Relaxed structures from a DFT study of SiCl2N(C(CH3)(NCH(CH3)2))(CH(CH3)2) adsorbed on Ni/Si-terminated NiSi(111)

They can include metastable forms and reference structures, such as a clean host or a free molecule. Learned potentials proposed many of the starting structures, and made any amorphous part.

A slab (C8Cl2H17N2Ni56Si65), relaxed in rev-vdW-DF2 with the first 68 atoms held:
150
Lattice="12.7812 0 0 -2.3901 12.0786 0 0 0 27.5" pbc="T T F"
Si 12.391 1.375 6
Si 5.402 4.395 6
Si 11.195 7.415 6
Si 4.207 10.434 6
Ni 7.761 0.351 6.214
Ni 0.773 3.371 6.214
Ni 6.566 6.391 6.214
Ni -0.422 9.41 6.214
Si 2.795 2.331 6.349
Si 8.588 5.351 6.349
Si 1.6 8.37 6.349
Si 7.393 11.39 6.349
Si 8.068 2.721 6.425
Si 1.08 5.741 6.425
Si 6.873 8.76 6.425
Si -0.115 11.78 6.425
Ni 10.09 1.681 6.56
Ni 3.102 4.701 6.56
Ni 8.895 7.721 6.56
Ni 1.907 10.74 6.56
Si 5.46 0.657 6.774
Si 11.253 3.677 6.774
Si 4.265 6.697 6.774
Si 10.058 9.716 6.774
Ni 4.741 2.824 7.511
Ni 10.534 5.844 7.511
Ni 3.546 8.863 7.511
Ni 9.339 11.883 7.511
Ni 1.213 1.257 7.78
Ni 7.007 4.277 7.78
Ni 0.018 7.296 7.78
Ni 5.811 10.316 7.78
Si 7.483 0.404 8.517
Si 0.494 3.424 8.517
Si 6.288 6.443 8.517
Si -0.701 9.463 8.517
Ni 8.646 2.4 8.731
Ni 1.658 5.42 8.731
Ni 7.451 8.439 8.731
Ni 0.463 11.459 8.731
Si 10.668 1.36 8.866
Si 3.16 1.75 8.942
Si 3.68 4.379 8.866
Si 8.953 4.77 8.942
Si 9.473 7.399 8.866
Si 1.965 7.789 8.942
Si 2.485 10.419 8.866
Si 7.758 10.809 8.942
Ni 5.182 0.71 9.077
Ni 10.975 3.73 9.077
Ni 3.987 6.749 9.077
Ni 9.78 9.769 9.077
Si 6.345 2.706 9.291
Si -0.643 5.725 9.291
Si 5.15 8.745 9.291
Si -1.838 11.765 9.291
Ni -0.167 1.853 10.028
Ni 5.627 4.873 10.028
Ni -1.362 7.892 10.028
Ni 4.432 10.912 10.028
Ni 9.087 0.286 10.296
Ni 2.099 3.305 10.296
Ni 7.892 6.325 10.296
Ni 0.903 9.345 10.296
Si 8.368 2.453 11.033
Si 1.38 5.472 11.033
Si 7.173 8.492 11.033
Si 0.185 11.512 11.033
Ni 3.717 1.444 11.249
Ni 9.533 4.437 11.232
Ni 2.53 7.458 11.2
Ni 8.327 10.486 11.236
Si 5.732 0.372 11.41
Si 11.575 3.396 11.421
Si 4.543 6.406 11.409
Si 10.336 9.411 11.414
Si 11.011 0.788 11.454
Si 4.026 3.81 11.48
Si 9.824 6.808 11.484
Si 2.824 9.835 11.497
Ni -2.153 11.789 11.533
Ni 6.048 2.751 11.586
Ni -0.93 5.757 11.579
Ni 4.851 8.787 11.571
Si 1.421 1.725 11.826
Si 7.241 4.745 11.788
Si 0.241 7.769 11.785
Si 6.037 10.781 11.789
Ni 7.69 0.883 12.522
Ni 6.489 6.926 12.527
Ni -0.506 9.965 12.555
Ni 0.713 3.935 12.671
Ni 8.727 8.364 12.847
Ni 9.937 2.329 12.851
Ni 2.949 5.367 12.867
Ni 1.746 11.409 12.869
Si 3.404 1.403 13.629
Si 9.208 4.392 13.627
Si 2.223 7.454 13.558
Si 8.01 10.418 13.637
Ni 11.481 0.454 13.672
Ni 4.5 3.472 13.715
Ni 10.28 6.515 13.72
Ni 3.319 9.542 13.728
Si -1.769 11.423 13.847
Si 6.434 2.33 13.941
Si -0.581 5.411 13.943
Si 5.237 8.374 13.937
Si 11.869 2.84 13.989
Ni 6.845 4.613 13.979
Si 4.918 5.854 13.991
Ni -0.159 7.692 13.971
Si 10.667 8.885 14.007
Ni 5.657 10.657 13.983
Si 3.731 11.901 13.995
Ni 1.076 1.677 14.115
Si 9.268 0.507 14.243
Si 8.06 6.549 14.253
Si 1.094 9.595 14.26
Si 2.328 3.646 14.407
H 1.551 5.913 15.493
N 2.326 4.173 16.231
H 5.057 0.7 16.321
Si 1.321 1.382 16.278
C 1.868 5.582 16.494
H 3.934 6.336 16.546
H 2.67 7.578 16.519
Cl -1.053 11.407 16.838
H 1.522 11.509 16.834
H -0.178 4.983 16.949
C 2.937 6.592 16.934
N 2.836 2.066 17.107
C 4.556 0.244 17.188
C 2.83 3.414 17.216
C 0.611 5.63 17.36
H 0.234 6.665 17.363
Cl -0.168 2.104 17.606
H 2.945 11.887 17.833
C 3.799 1.309 17.977
H 3.004 6.71 18.024
H 4.392 4.469 18.249
H 4.563 2.047 18.259
H 0.79 5.325 18.402
C 3.389 4.063 18.453
H 2.756 4.898 18.758
H 0.131 11.979 19.06
C 3.168 0.762 19.261
H 3.449 3.365 19.29
H 2.562 1.52 19.779
H 3.97 0.437 19.941

A slab (C8Cl2H17N2Ni56Si65), relaxed in rev-vdW-DF2 with the first 68 atoms held:
150
Lattice="12.7812 0 0 -2.3901 12.0786 0 0 0 27.5" pbc="T T F"
Si 12.391 1.375 6
Si 5.402 4.395 6
Si 11.195 7.415 6
Si 4.207 10.434 6
Ni 7.761 0.351 6.214
Ni 0.773 3.371 6.214
Ni 6.566 6.391 6.214
Ni -0.422 9.41 6.214
Si 2.795 2.331 6.349
Si 8.588 5.351 6.349
Si 1.6 8.37 6.349
Si 7.393 11.39 6.349
Si 8.068 2.721 6.425
Si 1.08 5.741 6.425
Si 6.873 8.76 6.425
Si -0.115 11.78 6.425
Ni 10.09 1.681 6.56
Ni 3.102 4.701 6.56
Ni 8.895 7.721 6.56
Ni 1.907 10.74 6.56
Si 5.46 0.657 6.774
Si 11.253 3.677 6.774
Si 4.265 6.697 6.774
Si 10.058 9.716 6.774
Ni 4.741 2.824 7.511
Ni 10.534 5.844 7.511
Ni 3.546 8.863 7.511
Ni 9.339 11.883 7.511
Ni 1.213 1.257 7.78
Ni 7.007 4.277 7.78
Ni 0.018 7.296 7.78
Ni 5.811 10.316 7.78
Si 7.483 0.404 8.517
Si 0.494 3.424 8.517
Si 6.288 6.443 8.517
Si -0.701 9.463 8.517
Ni 8.646 2.4 8.731
Ni 1.658 5.42 8.731
Ni 7.451 8.439 8.731
Ni 0.463 11.459 8.731
Si 10.668 1.36 8.866
Si 3.16 1.75 8.942
Si 3.68 4.379 8.866
Si 8.953 4.77 8.942
Si 9.473 7.399 8.866
Si 1.965 7.789 8.942
Si 2.485 10.419 8.866
Si 7.758 10.809 8.942
Ni 5.182 0.71 9.077
Ni 10.975 3.73 9.077
Ni 3.987 6.749 9.077
Ni 9.78 9.769 9.077
Si 6.345 2.706 9.291
Si -0.643 5.725 9.291
Si 5.15 8.745 9.291
Si -1.838 11.765 9.291
Ni -0.167 1.853 10.028
Ni 5.627 4.873 10.028
Ni -1.362 7.892 10.028
Ni 4.432 10.912 10.028
Ni 9.087 0.286 10.296
Ni 2.099 3.305 10.296
Ni 7.892 6.325 10.296
Ni 0.903 9.345 10.296
Si 8.368 2.453 11.033
Si 1.38 5.472 11.033
Si 7.173 8.492 11.033
Si 0.185 11.512 11.033
Ni 3.721 1.421 11.215
Ni 9.518 4.447 11.239
Ni 2.526 7.482 11.247
Ni 8.338 10.478 11.224
Si 5.736 0.371 11.399
Si 11.526 3.37 11.417
Si 4.538 6.407 11.418
Si 9.818 6.827 11.443
Si 10.375 9.439 11.406
Si 11.019 0.766 11.491
Si 4.02 3.797 11.497
Ni -0.952 5.751 11.542
Si 2.829 9.849 11.483
Ni 6.045 2.748 11.57
Ni 4.848 8.79 11.593
Ni -2.123 11.798 11.581
Si 1.435 1.727 11.795
Si 7.227 4.748 11.794
Si 0.234 7.759 11.806
Si 6.048 10.781 11.784
Ni 7.696 0.888 12.52
Ni 0.693 3.911 12.532
Ni 6.481 6.929 12.538
Ni -0.48 9.963 12.646
Ni 8.734 8.363 12.838
Ni 9.928 2.323 12.859
Ni 2.938 5.371 12.867
Ni 1.746 11.398 12.872
Si 3.402 1.387 13.596
Si 9.188 4.372 13.638
Ni 10.282 6.478 13.648
Si 2.207 7.441 13.633
Si 8.012 10.426 13.614
Ni 11.496 0.462 13.723
Ni 4.508 3.492 13.725
Ni 3.265 9.513 13.734
Si 6.442 2.346 13.928
Si -0.568 5.359 13.857
Si 10.672 8.872 13.933
Si -1.713 11.464 13.948
Si 3.737 11.904 13.929
Ni 1.045 1.654 13.994
Si 11.875 2.845 14.021
Ni 6.836 4.63 13.986
Si 4.9 5.866 14.036
Si 5.2 8.371 13.962
Ni 5.648 10.649 13.972
Ni -0.132 7.689 14.08
Si 8.073 6.55 14.24
Si 9.271 0.501 14.257
Si 2.289 3.56 14.252
Si 1.075 9.683 14.45
H 2.771 11.055 15.894
H 3.337 0.913 16.239
Si -0.095 7.493 16.247
N 0.911 10.281 16.247
H 9.747 10.368 16.333
H 5.063 1.131 16.583
C 2.049 11.149 16.721
C 4.163 0.572 16.881
Cl -1.153 5.885 17.122
H 10.172 7.931 17.117
N -0.838 8.963 17.085
C -0.156 10.112 17.072
Cl 1.756 7.228 17.217
H 8.554 9.518 17.328
C 9.569 9.943 17.332
H 1.494 0.015 17.45
C 10.555 8.813 17.653
H 3.133 9.538 17.7
H 3.932 0.859 17.917
C 2.763 10.544 17.929
C -0.548 11.215 18.014
H 9.575 10.762 18.062
H 3.623 11.184 18.18
H 0.316 11.523 18.609
H -1.326 10.896 18.704
H 2.12 10.479 18.82
C 10.586 8.447 19.138
H 11.268 7.608 19.324
H 9.577 8.145 19.453
H 10.895 9.294 19.768

A slab (C8Cl2H17N2Ni56Si65), relaxed in rev-vdW-DF2 with the first 68 atoms held:
150
Lattice="12.7812 0 0 -2.3901 12.0786 0 0 0 27.5" pbc="T T F"
Si 12.391 1.375 6
Si 5.402 4.395 6
Si 11.195 7.415 6
Si 4.207 10.434 6
Ni 7.761 0.351 6.214
Ni 0.773 3.371 6.214
Ni 6.566 6.391 6.214
Ni -0.422 9.41 6.214
Si 2.795 2.331 6.349
Si 8.588 5.351 6.349
Si 1.6 8.37 6.349
Si 7.393 11.39 6.349
Si 8.068 2.721 6.425
Si 1.08 5.741 6.425
Si 6.873 8.76 6.425
Si -0.115 11.78 6.425
Ni 10.09 1.681 6.56
Ni 3.102 4.701 6.56
Ni 8.895 7.721 6.56
Ni 1.907 10.74 6.56
Si 5.46 0.657 6.774
Si 11.253 3.677 6.774
Si 4.265 6.697 6.774
Si 10.058 9.716 6.774
Ni 4.741 2.824 7.511
Ni 10.534 5.844 7.511
Ni 3.546 8.863 7.511
Ni 9.339 11.883 7.511
Ni 1.213 1.257 7.78
Ni 7.007 4.277 7.78
Ni 0.018 7.296 7.78
Ni 5.811 10.316 7.78
Si 7.483 0.404 8.517
Si 0.494 3.424 8.517
Si 6.288 6.443 8.517
Si -0.701 9.463 8.517
Ni 8.646 2.4 8.731
Ni 1.658 5.42 8.731
Ni 7.451 8.439 8.731
Ni 0.463 11.459 8.731
Si 10.668 1.36 8.866
Si 3.16 1.75 8.942
Si 3.68 4.379 8.866
Si 8.953 4.77 8.942
Si 9.473 7.399 8.866
Si 1.965 7.789 8.942
Si 2.485 10.419 8.866
Si 7.758 10.809 8.942
Ni 5.182 0.71 9.077
Ni 10.975 3.73 9.077
Ni 3.987 6.749 9.077
Ni 9.78 9.769 9.077
Si 6.345 2.706 9.291
Si -0.643 5.725 9.291
Si 5.15 8.745 9.291
Si -1.838 11.765 9.291
Ni -0.167 1.853 10.028
Ni 5.627 4.873 10.028
Ni -1.362 7.892 10.028
Ni 4.432 10.912 10.028
Ni 9.087 0.286 10.296
Ni 2.099 3.305 10.296
Ni 7.892 6.325 10.296
Ni 0.903 9.345 10.296
Si 8.368 2.453 11.033
Si 1.38 5.472 11.033
Si 7.173 8.492 11.033
Si 0.185 11.512 11.033
Ni 3.721 1.421 11.215
Ni 9.519 4.447 11.238
Ni 2.527 7.481 11.245
Ni 8.338 10.478 11.224
Si 5.736 0.371 11.399
Si 11.526 3.37 11.417
Si 4.538 6.408 11.418
Si 9.818 6.827 11.444
Si 10.376 9.439 11.407
Si 11.019 0.766 11.492
Si 4.02 3.797 11.497
Ni -0.952 5.751 11.542
Si 2.829 9.849 11.483
Ni 6.045 2.749 11.57
Ni 4.848 8.79 11.593
Ni -2.123 11.798 11.581
Si 1.435 1.727 11.795
Si 7.227 4.748 11.794
Si 0.234 7.759 11.806
Si 6.049 10.781 11.784
Ni 7.696 0.888 12.52
Ni 0.693 3.912 12.533
Ni 6.482 6.929 12.538
Ni -0.479 9.963 12.646
Ni 8.735 8.364 12.838
Ni 9.928 2.323 12.859
Ni 2.938 5.371 12.866
Ni 1.746 11.399 12.872
Si 3.403 1.387 13.596
Si 9.189 4.373 13.638
Si 2.21 7.442 13.63
Si 8.013 10.427 13.615
Ni 11.496 0.462 13.724
Ni 4.508 3.492 13.725
Ni 10.283 6.48 13.65
Ni 3.266 9.514 13.733
Si 6.442 2.346 13.928
Si -0.569 5.359 13.857
Si 10.674 8.872 13.936
Si 3.738 11.904 13.929
Ni 1.045 1.653 13.994
Si 11.876 2.845 14.021
Ni 6.837 4.63 13.986
Si 4.9 5.866 14.036
Si 5.201 8.372 13.962
Ni 5.649 10.65 13.972
Si -1.715 11.463 13.951
Ni -0.128 7.689 14.081
Si 8.073 6.551 14.242
Si 9.271 0.501 14.257
Si 2.289 3.56 14.252
Si 1.077 9.685 14.451
H 2.752 11.095 15.878
H 3.295 0.919 16.249
Si -0.06 7.482 16.245
N 0.913 10.284 16.25
H 9.751 10.312 16.353
H 5.019 1.162 16.584
C 2.039 11.172 16.714
C 4.129 0.589 16.885
Cl -1.085 5.855 17.125
H 10.211 7.886 17.13
N -0.811 8.938 17.097
C -0.143 10.095 17.084
Cl 1.805 7.238 17.194
H 8.576 9.457 17.366
C 9.587 9.89 17.356
H -0.905 12.064 17.488
C 10.586 8.769 17.669
H 3.163 9.574 17.67
H 3.899 0.868 17.922
C 2.781 10.574 17.909
C -0.54 11.185 18.04
H 9.597 10.713 18.082
H 3.635 11.225 18.149
H 0.327 11.498 18.629
H -1.305 10.849 18.736
H 2.154 10.495 18.81
C 10.626 8.396 19.153
H -1.463 7.564 19.333
H 9.62 8.08 19.469
H 10.925 9.243 19.787

A slab (C8Cl2H17N2Ni56Si65), relaxed in rev-vdW-DF2 with the first 68 atoms held:
150
Lattice="12.7812 0 0 -2.3901 12.0786 0 0 0 27.5" pbc="T T F"
Si 12.391 1.375 6
Si 5.402 4.395 6
Si 11.195 7.415 6
Si 4.207 10.434 6
Ni 7.761 0.351 6.214
Ni 0.773 3.371 6.214
Ni 6.566 6.391 6.214
Ni -0.422 9.41 6.214
Si 2.795 2.331 6.349
Si 8.588 5.351 6.349
Si 1.6 8.37 6.349
Si 7.393 11.39 6.349
Si 8.068 2.721 6.425
Si 1.08 5.741 6.425
Si 6.873 8.76 6.425
Si -0.115 11.78 6.425
Ni 10.09 1.681 6.56
Ni 3.102 4.701 6.56
Ni 8.895 7.721 6.56
Ni 1.907 10.74 6.56
Si 5.46 0.657 6.774
Si 11.253 3.677 6.774
Si 4.265 6.697 6.774
Si 10.058 9.716 6.774
Ni 4.741 2.824 7.511
Ni 10.534 5.844 7.511
Ni 3.546 8.863 7.511
Ni 9.339 11.883 7.511
Ni 1.213 1.257 7.78
Ni 7.007 4.277 7.78
Ni 0.018 7.296 7.78
Ni 5.811 10.316 7.78
Si 7.483 0.404 8.517
Si 0.494 3.424 8.517
Si 6.288 6.443 8.517
Si -0.701 9.463 8.517
Ni 8.646 2.4 8.731
Ni 1.658 5.42 8.731
Ni 7.451 8.439 8.731
Ni 0.463 11.459 8.731
Si 10.668 1.36 8.866
Si 3.16 1.75 8.942
Si 3.68 4.379 8.866
Si 8.953 4.77 8.942
Si 9.473 7.399 8.866
Si 1.965 7.789 8.942
Si 2.485 10.419 8.866
Si 7.758 10.809 8.942
Ni 5.182 0.71 9.077
Ni 10.975 3.73 9.077
Ni 3.987 6.749 9.077
Ni 9.78 9.769 9.077
Si 6.345 2.706 9.291
Si -0.643 5.725 9.291
Si 5.15 8.745 9.291
Si -1.838 11.765 9.291
Ni -0.167 1.853 10.028
Ni 5.627 4.873 10.028
Ni -1.362 7.892 10.028
Ni 4.432 10.912 10.028
Ni 9.087 0.286 10.296
Ni 2.099 3.305 10.296
Ni 7.892 6.325 10.296
Ni 0.903 9.345 10.296
Si 8.368 2.453 11.033
Si 1.38 5.472 11.033
Si 7.173 8.492 11.033
Si 0.185 11.512 11.033
Ni 3.728 1.426 11.23
Ni 9.518 4.461 11.242
Ni 2.547 7.456 11.209
Ni 8.325 10.48 11.228
Si 5.737 0.354 11.41
Si 11.528 3.383 11.415
Si 4.555 6.414 11.426
Si 10.348 9.435 11.401
Si 11.014 0.774 11.496
Si 4.031 3.799 11.458
Si 9.833 6.825 11.454
Si 2.85 9.809 11.477
Ni 6.053 2.731 11.567
Ni -0.931 5.765 11.573
Ni 4.886 8.77 11.588
Ni -2.132 11.802 11.573
Si 1.44 1.722 11.789
Si 7.234 4.734 11.75
Si 0.267 7.76 11.787
Si 6.041 10.788 11.776
Ni 7.681 0.885 12.521
Ni 0.686 3.91 12.533
Ni -0.496 9.95 12.54
Ni 6.401 6.956 12.716
Ni 8.74 8.387 12.828
Ni 1.76 11.37 12.836
Ni 9.938 2.348 12.863
Ni 2.979 5.335 12.867
Si 3.406 1.326 13.633
Si 2.248 7.394 13.592
Si 7.991 10.433 13.634
Ni 11.496 0.466 13.727
Ni 4.517 3.446 13.679
Si 9.234 4.417 13.65
Ni 10.322 6.503 13.657
Ni 3.383 9.506 13.686
Si 6.421 2.286 13.94
Ni 6.877 4.541 13.911
Si -0.529 5.381 13.947
Si -1.755 11.392 13.939
Ni 1.043 1.598 13.981
Si 11.894 2.847 14.032
Ni -0.135 7.658 13.967
Si 10.69 8.861 13.985
Ni 5.659 10.759 13.957
Si 3.696 11.892 14.022
Si 9.282 0.561 14.242
Si 2.3 3.498 14.169
Si 4.911 5.733 14.161
Si 8.102 6.583 14.212
Si 5.455 8.525 14.162
Si 1.138 9.547 14.2
N 4.966 6.337 15.825
H 3.236 8.399 15.998
C 5.298 7.765 16.062
H 2.483 4.947 16.31
H 4.508 3.517 16.361
Si 7.946 7.083 16.482
C 4.105 8.525 16.654
H 4.305 9.604 16.724
N 6.491 7.902 16.94
Cl 9.606 8.293 16.945
H 6.06 4.13 16.986
C 4.442 5.601 17.015
H 2.448 6.573 17.017
H 6.31 10.635 16.969
C 4.972 4.17 17.116
C 2.908 5.582 17.107
Cl 8.347 5.372 17.62
H 3.824 8.149 17.65
H 7.94 10.29 17.579
C 6.872 10.232 17.825
H 4.844 6.157 17.882
H 4.722 3.76 18.108
H 2.601 5.144 18.069
C 6.44 8.797 18.141
H 5.39 8.836 18.448
H 6.682 10.881 18.695
H 8.264 8.167 19.216
C 7.176 8.211 19.35
H 6.814 7.199 19.58
H 6.978 8.853 20.221
